Relaxed point defects in RbSrAs (P4/nmm)

Each is one defect in a periodic cell, named by the atoms that it adds and removes. Nearby atoms may have rearranged, and its site needn't be the most stable one. Unless it was free, the lattice is the bulk crystal's, which may come from another functional.

One Sr vacancy (As24Rb24Sr23, net moment 1.9 μB), relaxed in r2SCAN+rVV10:
71
Lattice="10.8185 0 0 0 10.8185 0 0 0 23.87" pbc="T T T"
Sr 1.412 3.997 0
Sr 6.701 3.997 0
Sr 9.466 6.762 0
Sr 1.412 9.526 0
Sr 6.701 9.526 0
Sr 9.466 1.352 0.102
As 9.466 4.08 1.484
As 9.466 9.443 1.484
As 4.057 4.178 1.648
As 4.057 9.345 1.648
Rb 1.897 1.352 2.935
Rb 6.217 1.352 2.935
Rb 1.205 6.762 3.017
Rb 6.909 6.762 3.017
Rb 9.466 3.73 4.838
Rb 9.466 9.793 4.838
Rb 4.057 4.35 5.031
Rb 4.057 9.173 5.031
As 1.314 1.352 6.386
As 6.8 1.352 6.386
As 1.424 6.762 6.45
As 6.69 6.762 6.45
Sr 9.466 6.762 7.842
Sr 4.057 1.352 7.864
Sr 1.347 4.049 7.947
Sr 6.767 4.049 7.947
Sr 1.347 9.474 7.947
Sr 6.767 9.474 7.947
Sr 9.466 1.352 8.014
Sr 4.057 6.762 8.097
As 4.057 4.003 9.487
As 9.466 4.092 9.482
As 9.466 9.431 9.482
As 4.057 9.521 9.487
Rb 1.404 1.352 10.981
Rb 6.71 1.352 10.981
Rb 1.28 6.762 10.977
Rb 6.834 6.762 10.977
Rb 4.057 4.005 12.889
Rb 9.466 4.13 12.893
Rb 9.466 9.394 12.893
Rb 4.057 9.518 12.889
As 1.407 1.352 14.383
As 6.707 1.352 14.383
As 1.318 6.762 14.388
As 6.796 6.762 14.388
Sr 9.466 1.352 15.773
Sr 1.36 4.063 15.923
Sr 6.754 4.063 15.923
Sr 4.057 6.762 15.856
Sr 1.36 9.461 15.923
Sr 6.754 9.461 15.923
Sr 4.057 1.352 16.006
Sr 9.466 6.762 16.028
As 9.466 3.985 17.42
As 9.466 9.538 17.42
As 4.057 4.095 17.484
As 4.057 9.428 17.484
Rb 1.06 1.352 18.839
Rb 7.054 1.352 18.839
Rb 1.679 6.762 19.032
Rb 6.435 6.762 19.032
Rb 4.057 3.512 20.935
Rb 9.466 4.204 20.853
Rb 9.466 9.319 20.853
Rb 4.057 10.011 20.935
As 1.231 1.352 22.222
As 6.883 1.352 22.222
As 1.329 6.762 22.386
As 6.785 6.762 22.386
Sr 4.057 6.762 23.768
